Relaxed surfaces of CoSTe (Pca21)

Miller indices refer to the conventional cell with roughly a = 6.0 Å, b = 6.0 Å, c = 6.0 Å. A slab's termination, or an adsorbate's site, needn't be the most stable one. Unless it was free, the lattice is the bulk crystal's, which may come from another functional.

A (012) slab (16 Co, 16 S and 16 Te atoms, net moment 5.3 μB), relaxed in RPBE with the first 24 atoms held:
48
Lattice="5.9927 0 0 0 13.3996 0 0 0 23.9458" pbc="T T F"
Co 5.884 2.513 9.813
Co 3.105 9.213 9.813
Te 3.752 5.722 10.744
Te 5.237 12.422 10.744
S 3.734 2.31 10.775
S 5.255 9.01 10.775
Co 2.887 0.134 11.005
Co 0.109 6.834 11.005
S 0.738 1.025 11.418
Te 0.756 4.313 11.45
S 2.258 7.725 11.418
Te 2.24 11.013 11.45
Co 3.105 3.857 12.496
Co 5.884 10.557 12.496
Te 3.752 0.367 13.427
Te 5.237 7.066 13.427
S 5.255 3.654 13.458
S 3.734 10.354 13.458
Co 0.109 1.478 13.688
Co 2.887 8.178 13.688
S 2.258 2.37 14.101
Te 2.24 5.657 14.133
S 0.738 9.069 14.101
Te 0.756 12.357 14.133
Te 1.682 3.262 8.043
Te 4.606 4.132 7.955
Te 1.315 9.962 8.043
Te 4.383 10.832 7.955
S 5.558 0.937 8.179
S 3.431 7.637 8.179
Co 2.578 5.685 8.584
Co 0.418 12.385 8.584
Co 3.582 1.741 8.722
Co 5.407 8.441 8.722
S 0.507 6.475 8.793
S 2.489 13.175 8.793
Co 5.901 5.235 15.088
Co 3.088 11.935 15.088
S 3.807 4.913 16.01
S 5.182 11.612 16.01
Co 2.932 2.873 16.109
Co 0.065 9.573 16.109
Te 5.312 1.781 16.254
Te 3.677 8.481 16.254
S 0.869 3.757 16.607
S 2.128 10.457 16.607
Te 2.582 0.406 16.953
Te 0.415 7.106 16.953

A (012) slab (16 Co, 16 S and 16 Te atoms, net moment 5 μB), relaxed in RPBE with the first 24 atoms held:
48
Lattice="5.9927 0 0 0 13.3996 0 0 0 23.9458" pbc="T T F"
Te 4.606 4.13 6.705
Te 4.383 10.83 6.705
Te 1.683 3.26 6.793
Te 1.314 9.96 6.793
S 5.558 0.936 6.93
S 3.432 7.635 6.93
Co 2.579 5.683 7.333
Co 0.418 12.383 7.333
Co 3.582 1.738 7.473
S 0.508 6.473 7.544
Co 5.407 8.438 7.473
S 2.488 13.173 7.544
Co 5.884 2.513 8.563
Co 3.105 9.213 8.563
S 3.734 2.31 9.525
Te 3.752 5.722 9.494
S 5.255 9.01 9.525
Te 5.237 12.422 9.494
Co 2.887 0.134 9.755
Co 0.109 6.834 9.755
S 0.738 1.025 10.168
Te 0.756 4.313 10.2
S 2.258 7.725 10.168
Te 2.24 11.013 10.2
Co 3.07 3.893 11.181
Co 5.919 10.593 11.181
Te 3.754 0.403 12.166
S 5.286 3.683 12.166
Te 5.235 7.103 12.166
S 3.703 10.383 12.166
Co 0.088 1.512 12.425
Co 2.909 8.212 12.425
S 2.252 2.38 12.729
S 0.744 9.08 12.729
Te 2.295 5.743 12.972
Te 0.702 12.443 12.972
Co 5.936 5.288 13.835
Co 3.053 11.988 13.835
Co 2.933 2.9 14.793
S 3.853 4.923 14.774
Co 0.064 9.6 14.793
S 5.136 11.623 14.774
Te 5.314 1.829 14.981
Te 3.675 8.529 14.981
S 0.892 3.791 15.324
S 2.105 10.491 15.324
Te 2.583 0.463 15.684
Te 0.414 7.163 15.684

A (012) slab (16 Co, 16 S and 16 Te atoms, net moment 5.7 μB), relaxed in RPBE with the first 24 atoms held:
48
Lattice="5.9927 0 0 0 13.3996 0 0 0 23.9458" pbc="T T F"
Te 2.582 0.405 5.742
Te 0.414 7.105 5.742
S 0.869 3.757 6.088
S 2.127 10.457 6.088
Te 5.313 1.781 6.442
Te 3.676 8.481 6.442
Co 2.932 2.872 6.586
Co 0.064 9.572 6.586
S 3.807 4.912 6.685
S 5.182 11.612 6.685
Co 5.902 5.235 7.607
Co 3.088 11.935 7.607
S 2.258 2.37 8.595
Te 2.24 5.657 8.563
S 0.738 9.069 8.595
Te 0.756 12.357 8.563
Co 0.109 1.478 9.008
Co 2.887 8.178 9.008
S 5.255 3.654 9.238
S 3.734 10.354 9.238
Te 3.752 0.367 9.269
Te 5.237 7.066 9.269
Co 3.105 3.857 10.2
Co 5.884 10.557 10.2
S 0.735 1.042 11.215
S 2.262 7.742 11.215
Te 0.746 4.261 11.309
Te 2.25 10.961 11.309
Co 2.937 0.129 11.678
Co 0.06 6.829 11.678
S 3.754 2.265 11.788
S 5.235 8.964 11.788
Te 3.721 5.692 11.905
Te 5.268 12.392 11.905
Co 5.759 2.466 12.779
Co 3.23 9.166 12.779
Co 3.536 1.693 13.855
S 0.511 6.439 13.884
Co 5.453 8.393 13.855
S 2.486 13.139 13.884
Co 2.567 5.649 14.058
Co 0.43 12.349 14.058
S 5.519 0.89 14.45
S 3.47 7.59 14.45
Te 1.632 3.202 14.551
Te 1.364 9.902 14.551
Te 4.54 4.05 14.701
Te 4.449 10.749 14.701

A (012) slab with CO2H added as an adsorbate (1 C, 32 Co, 1 H, 2 O, 32 S and 32 Te atoms, net moment 9.2 μB), relaxed in RPBE with the first 48 atoms held:
100
Lattice="11.9854 0 0 0 13.3996 0 0 0 23.9458" pbc="T T F"
Te 4.606 4.13 6.705
Te 10.599 4.13 6.705
Te 4.383 10.83 6.705
Te 10.376 10.83 6.705
Te 1.683 3.26 6.793
Te 7.675 3.26 6.793
Te 1.314 9.96 6.793
Te 7.307 9.96 6.793
S 5.558 0.936 6.93
S 11.55 0.936 6.93
S 3.432 7.635 6.93
S 9.424 7.635 6.93
Co 2.579 5.683 7.333
Co 8.571 5.683 7.333
Co 0.418 12.383 7.333
Co 6.41 12.383 7.333
Co 3.582 1.738 7.473
Co 9.575 1.738 7.473
S 0.508 6.473 7.544
S 6.501 6.473 7.544
Co 5.407 8.438 7.473
Co 11.4 8.438 7.473
S 2.488 13.173 7.544
S 8.481 13.173 7.544
Co 5.884 2.513 8.563
Co 11.877 2.513 8.563
Co 3.105 9.213 8.563
Co 9.098 9.213 8.563
S 3.734 2.31 9.525
S 9.727 2.31 9.525
Te 3.752 5.722 9.494
Te 9.745 5.722 9.494
S 5.255 9.01 9.525
S 11.247 9.01 9.525
Te 5.237 12.422 9.494
Te 11.23 12.422 9.494
Co 2.887 0.134 9.755
Co 8.88 0.134 9.755
Co 0.109 6.834 9.755
Co 6.102 6.834 9.755
S 0.738 1.025 10.168
S 6.731 1.025 10.168
Te 0.756 4.313 10.2
Te 6.749 4.313 10.2
S 2.258 7.725 10.168
S 8.251 7.725 10.168
Te 2.24 11.013 10.2
Te 8.233 11.013 10.2
Co 3.073 3.889 11.177
Co 9.066 3.892 11.178
Co 5.919 10.591 11.174
Co 11.909 10.595 11.191
Te 3.756 0.406 12.16
Te 9.749 0.401 12.167
S 5.286 3.683 12.165
S 11.28 3.683 12.162
Te 5.226 7.097 12.161
Te 11.238 7.133 12.189
S 3.709 10.383 12.162
S 9.694 10.379 12.176
Co 0.087 1.51 12.421
Co 6.083 1.513 12.42
Co 2.906 8.213 12.442
Co 8.9 8.217 12.425
S 2.253 2.381 12.725
S 8.246 2.381 12.727
S 6.733 9.077 12.725
S 0.727 9.086 12.787
Te 2.294 5.744 12.977
Te 8.287 5.749 12.968
Te 0.698 12.427 12.955
Te 6.701 12.443 12.967
Co 5.937 5.29 13.832
Co 11.924 5.283 13.82
Co 3.063 11.991 13.814
Co 9.05 11.978 13.831
Co 2.934 2.901 14.786
Co 8.925 2.899 14.788
S 3.855 4.925 14.776
S 9.846 4.925 14.767
Co 6.057 9.601 14.777
S 5.143 11.627 14.763
S 11.146 11.652 14.784
Te 5.318 1.83 14.976
Te 11.305 1.824 14.978
Te 3.702 8.508 14.977
Te 9.623 8.499 14.961
Co 0.006 9.601 15.037
S 0.889 3.785 15.311
S 6.886 3.792 15.32
S 2.164 10.492 15.292
S 8.095 10.471 15.308
Te 2.587 0.465 15.667
Te 8.569 0.462 15.679
Te 0.432 7.089 15.706
Te 6.44 7.164 15.677
C 11.572 9.794 16.978
H 1.293 10.591 17.274
O 10.499 9.436 17.451
O 0.497 10.354 17.809

A (012) slab with CO2H added as an adsorbate (1 C, 32 Co, 1 H, 2 O, 32 S and 32 Te atoms, net moment 11 μB), relaxed in RPBE with the first 48 atoms held:
100
Lattice="11.9854 0 0 0 13.3996 0 0 0 23.9458" pbc="T T F"
Te 2.582 0.405 5.742
Te 8.575 0.405 5.742
Te 0.414 7.105 5.742
Te 6.407 7.105 5.742
S 0.869 3.757 6.088
S 6.862 3.757 6.088
S 2.127 10.457 6.088
S 8.12 10.457 6.088
Te 5.313 1.781 6.442
Te 11.306 1.781 6.442
Te 3.676 8.481 6.442
Te 9.669 8.481 6.442
Co 2.932 2.872 6.586
Co 8.925 2.872 6.586
Co 0.064 9.572 6.586
Co 6.057 9.572 6.586
S 3.807 4.912 6.685
S 9.8 4.912 6.685
S 5.182 11.612 6.685
S 11.175 11.612 6.685
Co 5.902 5.235 7.607
Co 11.894 5.235 7.607
Co 3.088 11.935 7.607
Co 9.08 11.935 7.607
S 2.258 2.37 8.595
S 8.251 2.37 8.595
Te 2.24 5.657 8.563
Te 8.233 5.657 8.563
S 0.738 9.069 8.595
S 6.731 9.069 8.595
Te 0.756 12.357 8.563
Te 6.749 12.357 8.563
Co 0.109 1.478 9.008
Co 6.102 1.478 9.008
Co 2.887 8.178 9.008
Co 8.88 8.178 9.008
S 5.255 3.654 9.238
S 11.247 3.654 9.238
S 3.734 10.354 9.238
S 9.727 10.354 9.238
Te 3.752 0.367 9.269
Te 9.745 0.367 9.269
Te 5.237 7.066 9.269
Te 11.23 7.066 9.269
Co 3.105 3.857 10.2
Co 9.098 3.857 10.2
Co 5.884 10.557 10.2
Co 11.877 10.557 10.2
S 0.73 1.027 11.233
S 6.73 1.047 11.213
S 2.255 7.744 11.209
S 8.243 7.74 11.209
Te 0.747 4.26 11.303
Te 6.736 4.263 11.309
Te 2.246 10.964 11.298
Te 8.243 10.966 11.303
Co 2.914 0.123 11.679
Co 8.945 0.121 11.683
Co 0.053 6.829 11.67
Co 6.044 6.834 11.676
S 3.756 2.267 11.778
S 9.745 2.265 11.78
S 5.231 8.97 11.789
S 11.22 8.959 11.78
Te 3.716 5.697 11.903
Te 9.705 5.695 11.9
Te 5.268 12.395 11.9
Te 11.291 12.365 11.984
Co 5.758 2.472 12.781
Co 11.748 2.47 12.767
Co 3.216 9.177 12.766
Co 9.216 9.17 12.773
Co 3.539 1.7 13.845
Co 9.516 1.717 13.842
Co 11.429 8.389 13.832
S 0.499 6.435 13.875
S 6.486 6.449 13.885
Co 5.436 8.407 13.856
S 2.501 13.155 13.861
S 8.473 13.15 13.883
Co 8.541 5.658 14.05
Co 2.555 5.658 14.052
Co 6.419 12.361 14.055
Co 0.46 12.403 14.34
S 5.517 0.901 14.448
S 3.452 7.602 14.445
S 9.446 7.593 14.445
S 11.496 0.992 14.504
Te 1.631 3.204 14.544
Te 7.339 9.911 14.547
Te 7.615 3.215 14.557
Te 1.371 9.839 14.558
Te 4.532 4.062 14.697
Te 10.525 4.08 14.679
Te 10.39 10.703 14.674
Te 4.43 10.774 14.695
C 0.642 12.434 16.3
O 1.809 12.992 16.773
O 11.779 12.035 17.086
H 1.738 12.968 17.752

A (012) slab with CO2H added as an adsorbate (1 C, 32 Co, 1 H, 2 O, 32 S and 32 Te atoms, net moment 9.5 μB), relaxed in RPBE with the first 48 atoms held:
100
Lattice="11.9854 0 0 0 13.3996 0 0 0 23.9458" pbc="T T F"
Te 4.606 4.13 6.705
Te 10.599 4.13 6.705
Te 4.383 10.83 6.705
Te 10.376 10.83 6.705
Te 1.683 3.26 6.793
Te 7.675 3.26 6.793
Te 1.314 9.96 6.793
Te 7.307 9.96 6.793
S 5.558 0.936 6.93
S 11.55 0.936 6.93
S 3.432 7.635 6.93
S 9.424 7.635 6.93
Co 2.579 5.683 7.333
Co 8.571 5.683 7.333
Co 0.418 12.383 7.333
Co 6.41 12.383 7.333
Co 3.582 1.738 7.473
Co 9.575 1.738 7.473
S 0.508 6.473 7.544
S 6.501 6.473 7.544
Co 5.407 8.438 7.473
Co 11.4 8.438 7.473
S 2.488 13.173 7.544
S 8.481 13.173 7.544
Co 5.884 2.513 8.563
Co 11.877 2.513 8.563
Co 3.105 9.213 8.563
Co 9.098 9.213 8.563
S 3.734 2.31 9.525
S 9.727 2.31 9.525
Te 3.752 5.722 9.494
Te 9.745 5.722 9.494
S 5.255 9.01 9.525
S 11.247 9.01 9.525
Te 5.237 12.422 9.494
Te 11.23 12.422 9.494
Co 2.887 0.134 9.755
Co 8.88 0.134 9.755
Co 0.109 6.834 9.755
Co 6.102 6.834 9.755
S 0.738 1.025 10.168
S 6.731 1.025 10.168
Te 0.756 4.313 10.2
Te 6.749 4.313 10.2
S 2.258 7.725 10.168
S 8.251 7.725 10.168
Te 2.24 11.013 10.2
Te 8.233 11.013 10.2
Co 3.082 3.902 11.213
Co 9.061 3.89 11.172
Co 5.914 10.591 11.176
Co 11.906 10.591 11.177
Te 3.756 0.425 12.188
Te 9.748 0.395 12.162
S 5.288 3.673 12.177
S 11.268 3.684 12.157
Te 5.23 7.102 12.161
Te 11.22 7.11 12.158
S 3.7 10.377 12.158
S 9.692 10.384 12.167
Co 6.08 1.521 12.411
Co 2.907 8.209 12.421
Co 8.894 8.212 12.419
Co 0.082 1.519 12.457
S 8.236 2.372 12.726
S 0.738 9.082 12.726
S 6.732 9.08 12.727
S 2.291 2.403 12.853
Te 2.285 5.73 12.955
Te 8.272 5.742 12.962
Te 0.699 12.447 12.972
Te 6.692 12.454 12.969
Co 5.918 5.271 13.816
Co 11.903 5.284 13.808
Co 3.057 11.965 13.809
Co 9.037 11.992 13.838
S 3.829 4.958 14.748
Co 8.909 2.888 14.775
S 9.822 4.921 14.756
Co 0.054 9.6 14.786
Co 6.054 9.59 14.788
S 5.131 11.609 14.763
S 11.124 11.633 14.777
Te 5.326 1.789 14.992
Te 11.279 1.835 14.97
Co 2.945 2.866 14.97
Te 3.673 8.514 14.978
Te 9.661 8.529 14.976
S 0.782 3.812 15.302
S 6.875 3.772 15.296
S 2.101 10.475 15.309
S 8.092 10.487 15.322
Te 2.563 0.343 15.661
Te 8.468 0.469 15.672
Te 6.405 7.149 15.674
Te 0.4 7.161 15.666
O 3.052 3.178 16.947
O 5.069 2.277 17.548
C 3.987 2.863 17.773
H 3.761 3.168 18.819

A (012) slab with CO2H added as an adsorbate (1 C, 32 Co, 1 H, 2 O, 32 S and 32 Te atoms, net moment 11.1 μB), relaxed in RPBE with the first 48 atoms held:
100
Lattice="11.9854 0 0 0 13.3996 0 0 0 23.9458" pbc="T T F"
Te 2.582 0.405 5.742
Te 8.575 0.405 5.742
Te 0.414 7.105 5.742
Te 6.407 7.105 5.742
S 0.869 3.757 6.088
S 6.862 3.757 6.088
S 2.127 10.457 6.088
S 8.12 10.457 6.088
Te 5.313 1.781 6.442
Te 11.306 1.781 6.442
Te 3.676 8.481 6.442
Te 9.669 8.481 6.442
Co 2.932 2.872 6.586
Co 8.925 2.872 6.586
Co 0.064 9.572 6.586
Co 6.057 9.572 6.586
S 3.807 4.912 6.685
S 9.8 4.912 6.685
S 5.182 11.612 6.685
S 11.175 11.612 6.685
Co 5.902 5.235 7.607
Co 11.894 5.235 7.607
Co 3.088 11.935 7.607
Co 9.08 11.935 7.607
S 2.258 2.37 8.595
S 8.251 2.37 8.595
Te 2.24 5.657 8.563
Te 8.233 5.657 8.563
S 0.738 9.069 8.595
S 6.731 9.069 8.595
Te 0.756 12.357 8.563
Te 6.749 12.357 8.563
Co 0.109 1.478 9.008
Co 6.102 1.478 9.008
Co 2.887 8.178 9.008
Co 8.88 8.178 9.008
S 5.255 3.654 9.238
S 11.247 3.654 9.238
S 3.734 10.354 9.238
S 9.727 10.354 9.238
Te 3.752 0.367 9.269
Te 9.745 0.367 9.269
Te 5.237 7.066 9.269
Te 11.23 7.066 9.269
Co 3.105 3.857 10.2
Co 9.098 3.857 10.2
Co 5.884 10.557 10.2
Co 11.877 10.557 10.2
S 0.742 1.044 11.205
S 6.74 1.036 11.207
S 2.264 7.727 11.238
S 8.26 7.755 11.212
Te 0.747 4.264 11.295
Te 6.73 4.268 11.306
Te 2.253 10.964 11.303
Te 8.249 10.966 11.308
Co 2.951 0.128 11.666
Co 8.941 0.134 11.674
Co 0.073 6.823 11.673
Co 6.039 6.832 11.697
S 3.766 2.267 11.789
S 9.747 2.271 11.788
S 5.241 8.976 11.771
S 11.232 8.97 11.779
Te 9.711 5.699 11.9
Te 5.28 12.394 11.902
Te 11.268 12.397 11.902
Te 3.677 5.672 12.012
Co 5.764 2.464 12.76
Co 11.762 2.473 12.756
Co 3.24 9.174 12.766
Co 9.234 9.177 12.776
Co 3.557 1.695 13.831
S 0.5 6.463 13.841
Co 5.484 8.423 13.83
Co 11.448 8.409 13.847
Co 9.544 1.712 13.855
S 6.516 6.456 13.892
S 2.504 13.139 13.871
S 8.5 13.152 13.884
Co 0.449 12.361 14.049
Co 8.569 5.668 14.058
Co 6.448 12.362 14.051
Co 2.589 5.682 14.28
S 5.543 0.902 14.44
S 11.533 0.905 14.443
S 9.472 7.608 14.448
Te 1.622 3.126 14.529
Te 7.637 3.22 14.539
S 3.511 7.69 14.473
Te 1.376 9.907 14.539
Te 7.379 9.92 14.556
Te 4.578 4.013 14.737
Te 10.552 4.073 14.693
Te 4.471 10.778 14.69
Te 10.458 10.769 14.699
O 2.058 5.817 16.221
O 4.072 5.318 17.191
C 2.877 5.661 17.212
H 2.392 5.87 18.193
